Relaxed structures from a DFT study of an O vacancy near the interface of amorphous HfO2 on amorphous In3GaZn2O8

They can include metastable forms and reference structures, such as a clean host or a free molecule. Learned potentials proposed many of the starting structures, and made any amorphous part.

A reaction's end (Ga10H2Hf40In30O159Zn20), relaxed in r2SCAN:
261
Lattice="11 0 0 0 11 0 0 0 26.6804" pbc="T T T"
In 1.696 9.264 0.245
O 4.259 5.681 0.366
O 5.058 10.972 0.506
Ga 0.693 4.046 0.609
O 3.42 8.218 0.742
In 9.621 1.776 0.929
O 10.41 5.36 0.879
Zn 5.055 1.827 1.106
O 0.292 7.836 1.085
H 1.77 5.452 1.335
O 6.936 5.236 1.45
Zn 6.877 7.329 1.394
O 7.428 9.64 1.458
O 8.805 7.301 1.557
O 0.555 2.515 1.671
In 9.62 9.347 1.796
In 4.881 9.439 1.924
O 0.736 10.176 1.938
In 1.861 0.938 2.074
Ga 0.67 6.42 2.223
In 3.666 6.444 2.151
Zn 7.245 0.376 2.308
In 8.827 5.222 2.352
O 9.255 0.363 2.468
O 3.576 2.108 2.492
O 6.436 2.226 2.527
Zn 5.84 4.046 2.467
O 9.2 3.179 2.777
O 5.38 7.532 2.782
O 3.157 10.305 2.955
H 1.57 4.25 3.079
O 2.059 7.16 3.246
O 4.501 4.92 3.513
O 5.841 10.604 3.531
O 10.503 5.952 3.583
In 1.58 9.119 3.717
Zn 4.309 0.727 3.803
Zn 3.09 3.525 3.766
O 10.308 9.087 3.897
Zn 7.808 2.415 3.959
In 0.105 3.522 3.973
O 0.768 1.366 4.161
O 7.896 5.614 4.245
In 10.056 0.17 4.486
In 5.804 6.548 4.692
In 9.281 7.376 4.676
O 8.084 0.663 4.936
O 7.31 8.062 4.9
In 6.702 9.924 5.34
O 3.622 1.384 5.412
O 1.944 3.611 5.368
O 9.875 3.728 5.63
O 7.117 3.076 5.674
O 3.894 6.874 5.753
O 1.897 9.09 5.775
Ga 8.132 4.639 5.85
In 1.637 1.536 6.186
O 4.779 9.716 6.339
In 2.698 5.257 6.424
O 6.335 5.454 6.374
O 10.823 0.17 6.474
O 9.922 8.019 6.542
Ga 3.433 8.442 6.605
Ga 4.298 0.442 6.855
Zn 5.564 3.572 6.937
Zn 0.357 9.268 6.938
In 7.69 1.419 6.951
O 7.514 10.355 7.211
O 5.622 1.566 7.42
O 8.843 5.387 7.419
O 1.022 5.636 7.514
In 10.596 4.057 7.682
O 3.912 4.211 7.654
O 2.748 0.418 7.804
Ga 9.156 7.138 7.921
O 0.874 2.361 8.002
O 9.119 2.351 8.072
Zn 6.483 6.041 8.172
O 3.018 8.126 8.421
In 10.43 0.65 8.547
O 7.556 7.611 8.735
O 6.417 4.063 8.832
O 0.566 9.787 8.847
Zn 1.415 6.755 9.043
In 7.077 9.727 9.118
O 10.389 7.071 9.288
Zn 5.461 1.33 9.429
Zn 2.155 2.105 9.413
In 2.681 9.996 9.432
O 4.956 10.411 9.588
O 7.329 1.159 9.713
In 4.433 4.459 9.688
O 9.124 10.06 9.725
In 8.084 3.338 9.771
O 10.065 4.287 9.806
O 5.381 6.419 9.781
O 4.043 2.447 9.937
O 2.716 5.685 10.218
Ga 10.541 8.83 10.265
O 10.478 1.264 10.515
O 2.317 0.549 10.733
In 3.79 7.407 10.662
O 1.302 7.952 10.734
Ga 9.799 5.953 10.792
In 7.022 7.102 11.069
O 6.618 9.125 11.146
O 1.688 3.046 11.207
O 8.014 5.293 11.181
In 8.61 0.577 11.264
O 9.164 7.705 11.348
In 10.643 3.088 11.637
O 3.502 9.198 11.57
Ga 5.129 10.162 11.575
O 8.526 2.712 11.783
Zn 0.79 0.411 11.863
In 3.578 1.965 11.974
O 4.086 4.122 12.075
In 2.066 4.888 12.095
O 10.841 9.718 12.072
O 5.444 0.922 12.232
O 10.887 5.29 12.174
O 5.264 6.856 12.465
In 1.372 8.361 12.794
Zn 8.096 4.257 12.91
O 8.08 10.704 13.035
In 9.143 8.818 13.127
O 10.806 1.519 13.154
Ga 5.002 5.196 13.224
O 2.284 6.517 13.436
O 2.597 1.004 13.567
O 5.189 9.881 13.654
O 6.415 4.184 13.759
O 1.217 3.921 13.936
O 10.693 7.582 13.929
O 7.676 7.671 13.99
Zn 5.82 8.059 13.959
Hf 6.358 0.441 14.205
O 9.264 4.644 14.395
Hf 0.065 5.661 14.387
Zn 3.379 10.387 14.358
Zn 9.768 0.735 14.688
Hf 1.17 2.057 14.689
O 2.248 8.795 14.705
O 5.2 1.967 15.049
O 4.324 5.335 14.967
O 8.064 0.447 15.391
Hf 3.108 6.981 15.383
O 0.463 10.954 15.372
Zn 8.291 6.738 15.519
O 10.421 2.437 15.675
Hf 5.824 3.93 15.724
O 4.873 8.002 15.659
O 1.508 5.858 15.948
O 2.456 2.428 16.218
O 5.822 10.791 16.157
O 7.489 2.832 16.334
O 10.008 6 16.258
O 3.092 10.771 16.299
Hf 9.257 3.91 16.401
O 6.954 5.478 16.351
Hf 1.349 9.757 16.652
Hf 4.328 1.263 16.818
O 7.621 7.973 17.008
Hf 5.787 8.96 17.184
Hf 7.77 0.951 17.309
O 4.684 3.437 17.313
O 2.497 7.857 17.319
O 10.787 8.324 17.367
O 0.091 4.123 17.61
O 9.459 10.706 17.64
Hf 0.61 6.452 17.697
Hf 1.97 3.343 17.908
O 8.591 4.662 18.199
O 5.919 1.3 18.293
O 9.204 2.088 18.256
Hf 7.051 6.041 18.322
Hf 9.014 8.832 18.306
O 5.281 7.404 18.406
O 4.468 9.91 18.529
O 7.202 10.051 18.504
O 1.274 10.682 18.463
O 3.344 1.923 18.661
O 2.157 5.184 18.75
O 0.869 2.138 19.114
Hf 10.458 0.57 19.219
O 5.954 4.848 19.343
Hf 3.557 8.154 19.328
Hf 5.213 3.027 19.412
Hf 9.999 3.685 19.43
O 10.633 5.878 19.514
O 8.312 7.212 19.468
O 1.427 7.715 19.723
O 9.986 9.497 19.975
Hf 5.881 10.715 20.025
Hf 2.483 0.671 20.053
O 6.797 2.452 20.477
Hf 1.476 5.78 20.649
O 4.492 1.042 20.713
O 9.798 1.938 20.696
O 8.672 4.518 20.73
O 3.577 6.615 20.66
O 2.696 9.695 20.711
O 5.086 9.063 20.926
O 0.622 0.18 20.991
O 0.449 3.991 21.031
O 4.25 3.695 21.116
Hf 9.24 6.369 21.136
Hf 0.671 9.077 21.174
O 7.322 10.694 21.371
O 2.276 1.922 21.688
O 0.052 6.98 21.887
Hf 7.436 3.489 21.975
Hf 0.296 2.136 22.058
O 7.957 7.627 22.081
Hf 4.346 5.489 22.187
O 6.351 5.199 22.381
O 2.219 5.633 22.539
Hf 4.112 2.143 22.627
Hf 3.886 9.119 22.571
Hf 8.151 9.539 22.655
O 1.935 8.55 22.803
O 10.171 9.396 22.767
O 4.14 0.021 23.109
O 8.785 5.396 23.075
O 6.15 2.346 23.227
O 8.865 2.605 23.229
O 4.794 7.348 23.277
O 4 4.045 23.602
O 0.584 0.661 23.714
O 0.42 3.237 23.783
Hf 7.157 6.607 23.783
Hf 1.302 6.869 23.823
O 8.581 10.923 24.232
O 7.186 8.672 24.256
Hf 9.687 4.179 24.46
O 3.186 1.845 24.558
Hf 7.492 1.7 24.652
Hf 10.473 10.229 24.66
O 6.096 0.202 24.914
O 10.858 5.903 24.884
O 3.72 9.183 24.862
O 5.679 5.769 25.035
O 2.755 6.302 25.053
Hf 4.093 0.114 25.249
O 0.553 8.496 25.214
Hf 1.146 1.86 25.265
O 7.981 3.533 25.412
O 8.289 6.323 25.487
Hf 3.841 4.279 25.575
Hf 4.417 7.364 25.611
O 10.499 3.092 26.098
Hf 7.237 9.896 26.075
O 10.825 0.513 26.181
O 2.109 3.552 26.241
O 9.235 9.137 26.172
Zn 6.726 4.662 26.306
Hf 9.928 7.118 26.303
O 5.248 3.108 26.373
O 2.372 0.303 26.497
O 7.909 0.964 26.616
O 5.979 8.283 26.598

A reaction's end (Ga10Hf40In30O159Zn20), relaxed in r2SCAN:
259
Lattice="11 0 0 0 11 0 0 0 26.6804" pbc="T T T"
In 1.708 9.19 0.25
O 4.235 5.651 0.38
O 10.101 5.217 0.536
O 5.071 10.96 0.516
Ga 0.759 4.181 0.779
O 3.441 8.184 0.767
In 9.619 1.818 0.967
Zn 5.023 1.82 1.119
O 0.397 7.634 1.091
O 6.937 5.297 1.433
Zn 6.91 7.373 1.406
O 7.399 9.622 1.467
O 8.837 7.332 1.62
In 9.594 9.354 1.779
O 0.598 2.644 1.921
In 4.874 9.418 1.917
O 0.698 10.117 1.893
In 1.828 0.908 2.042
Zn 7.214 0.395 2.23
Ga 0.869 6.192 2.23
In 3.714 6.383 2.194
In 8.855 5.218 2.269
Zn 5.913 4.056 2.421
O 9.243 0.364 2.474
O 3.575 2.013 2.498
O 6.416 2.222 2.52
O 9.128 3.16 2.754
O 5.395 7.523 2.781
O 3.104 10.255 2.933
O 2.111 7.089 3.317
O 10.546 5.811 3.52
O 5.814 10.607 3.505
O 4.603 4.87 3.554
In 1.517 9.044 3.642
Zn 4.223 0.598 3.854
Zn 3.398 3.304 3.92
In 0.026 3.463 3.934
O 10.282 9.049 3.875
Zn 7.756 2.399 3.958
O 0.723 1.29 4.226
O 7.934 5.594 4.226
In 9.984 0.108 4.486
In 9.294 7.311 4.607
In 5.837 6.556 4.676
O 1.889 3.978 4.822
O 8.034 0.664 4.943
O 7.339 8.067 4.88
In 6.69 9.917 5.303
O 3.53 1.515 5.386
O 9.858 3.676 5.634
O 7.092 3.09 5.67
O 3.904 6.964 5.662
O 1.839 9.234 5.692
Ga 8.143 4.632 5.847
In 1.528 1.223 6.201
In 2.633 5.359 6.217
O 4.719 9.82 6.21
O 6.361 5.501 6.376
O 10.682 0.059 6.495
O 9.93 7.913 6.504
Ga 3.382 8.529 6.488
Ga 4.273 0.516 6.83
Zn 5.543 3.633 6.883
Zn 0.331 9.177 6.94
In 7.65 1.424 6.951
O 7.442 10.357 7.206
O 5.582 1.622 7.404
O 8.844 5.318 7.447
O 3.845 4.278 7.476
O 1.036 5.583 7.47
In 10.609 4.013 7.665
O 2.738 0.331 7.787
O 0.871 2.29 7.914
Ga 9.161 7.071 7.91
O 9.096 2.335 8.072
Zn 6.394 6.082 8.181
O 2.883 8.138 8.229
In 10.336 0.592 8.554
O 7.558 7.579 8.733
O 6.348 4.1 8.809
O 0.518 9.776 8.824
Zn 1.49 6.771 8.97
In 7.038 9.699 9.104
O 10.418 7.045 9.27
Zn 5.422 1.332 9.417
Zn 2.122 1.999 9.364
In 4.32 4.492 9.542
In 2.667 9.838 9.475
O 4.962 10.404 9.582
O 7.293 1.196 9.692
In 8.039 3.367 9.74
O 9.076 10.047 9.72
O 10.065 4.257 9.791
O 5.289 6.455 9.82
O 3.991 2.471 9.869
O 2.663 5.676 10.226
Ga 10.53 8.816 10.239
O 10.45 1.226 10.508
O 2.32 0.484 10.695
O 1.347 8.039 10.684
Ga 9.813 5.928 10.767
In 7.026 7.083 11.005
In 3.777 7.221 11.106
In 8.551 0.579 11.248
O 1.662 2.987 11.185
O 8.02 5.275 11.157
O 6.644 9.115 11.16
O 9.175 7.682 11.327
In 10.613 3.054 11.598
O 3.545 9.183 11.591
Ga 5.149 10.153 11.564
Zn 0.788 0.408 11.843
O 8.499 2.707 11.756
In 3.572 1.948 11.925
O 4.065 4.099 12.085
In 2.039 4.817 12.106
O 10.826 9.713 12.062
O 5.437 0.914 12.222
O 10.879 5.261 12.17
O 5.411 6.787 12.54
In 1.365 8.37 12.773
Zn 8.053 4.229 12.895
O 8.086 10.719 13.043
O 10.819 1.523 13.148
In 9.151 8.816 13.1
O 2.605 6.618 13.176
Ga 4.991 5.127 13.263
O 2.598 1.008 13.546
O 5.215 9.88 13.678
O 6.402 4.112 13.796
O 10.729 7.525 13.863
O 1.228 3.946 13.953
Zn 5.88 8.072 13.991
O 7.735 7.724 14.068
Hf 6.364 0.447 14.229
Zn 3.382 10.394 14.34
O 9.205 4.609 14.404
Hf 10.978 5.611 14.378
Zn 9.776 0.733 14.675
Hf 1.181 2.048 14.694
O 2.251 8.792 14.669
O 4.316 5.321 14.997
O 5.193 1.948 15.092
O 8.078 0.456 15.404
Hf 3.141 7.019 15.352
O 0.481 10.961 15.379
Zn 8.283 6.736 15.572
O 10.427 2.442 15.662
O 4.904 8.001 15.675
Hf 5.815 3.917 15.774
O 1.487 5.944 15.833
O 2.453 2.399 16.234
O 5.858 10.793 16.192
O 9.997 5.976 16.253
O 3.111 10.748 16.291
O 7.481 2.824 16.378
Hf 9.253 3.885 16.43
O 6.941 5.476 16.381
Hf 1.36 9.766 16.682
Hf 4.342 1.229 16.864
O 7.642 7.962 17.057
Hf 5.813 8.959 17.214
Hf 7.788 0.939 17.332
O 4.658 3.417 17.346
O 2.507 7.861 17.291
O 10.797 8.314 17.378
O 0.133 4.13 17.593
Hf 0.638 6.44 17.661
O 9.479 10.711 17.672
Hf 2.016 3.336 17.924
O 8.619 4.674 18.212
O 5.949 1.3 18.34
O 9.232 2.104 18.264
Hf 9.041 8.833 18.346
Hf 7.076 6.047 18.354
O 5.3 7.419 18.436
O 4.49 9.931 18.532
O 7.223 10.046 18.531
O 1.283 10.699 18.481
O 3.359 1.898 18.69
O 2.176 5.21 18.717
O 0.888 2.163 19.137
Hf 10.477 0.593 19.252
O 5.956 4.854 19.338
Hf 10.041 3.704 19.444
Hf 3.582 8.178 19.363
Hf 5.245 3.029 19.463
O 10.665 5.893 19.504
O 8.339 7.215 19.511
O 1.467 7.748 19.735
O 10.004 9.518 20.004
Hf 5.896 10.723 20.049
Hf 2.494 0.7 20.113
O 6.817 2.499 20.548
Hf 1.506 5.807 20.638
O 9.821 1.974 20.73
O 8.695 4.525 20.729
O 3.604 6.612 20.653
O 2.713 9.728 20.734
O 4.512 1.053 20.754
O 5.084 9.067 20.935
O 0.629 0.207 21.023
O 0.474 4.022 21.05
O 4.242 3.704 21.13
Hf 9.274 6.361 21.168
Hf 0.689 9.101 21.197
O 7.339 10.689 21.386
O 2.284 1.942 21.749
O 0.083 7.007 21.879
Hf 0.302 2.181 22.122
Hf 7.509 3.525 22.052
O 8.019 7.627 22.121
Hf 4.357 5.498 22.202
O 6.361 5.21 22.385
O 2.237 5.66 22.531
Hf 3.902 9.14 22.606
Hf 4.142 2.168 22.667
Hf 8.185 9.552 22.68
O 1.958 8.583 22.818
O 10.204 9.42 22.803
O 4.138 0.044 23.146
O 8.776 5.325 23.108
O 6.181 2.389 23.282
O 8.901 2.614 23.331
O 4.792 7.358 23.288
O 3.997 4.061 23.614
O 0.581 0.697 23.76
O 0.435 3.284 23.848
Hf 7.164 6.618 23.793
Hf 1.329 6.893 23.819
O 7.176 8.698 24.247
O 8.588 10.927 24.274
O 3.231 1.89 24.622
Hf 9.722 4.216 24.623
Hf 7.51 1.719 24.709
Hf 10.486 10.254 24.71
O 10.852 5.973 24.814
O 6.102 0.219 24.933
O 3.728 9.184 24.891
O 5.676 5.768 25.041
O 2.751 6.292 25.065
O 0.576 8.525 25.231
Hf 4.102 0.12 25.284
Hf 1.161 1.881 25.323
O 8.019 3.517 25.538
O 8.278 6.38 25.46
Hf 3.821 4.239 25.598
Hf 4.417 7.343 25.631
Hf 7.236 9.889 26.071
O 10.601 3.013 26.187
O 9.245 9.148 26.211
O 10.856 0.505 26.252
O 2.112 3.545 26.344
Zn 6.723 4.686 26.304
Hf 9.957 7.099 26.324
O 5.262 3.111 26.403
O 2.385 0.302 26.547
O 5.988 8.272 26.585
O 7.909 0.946 26.669
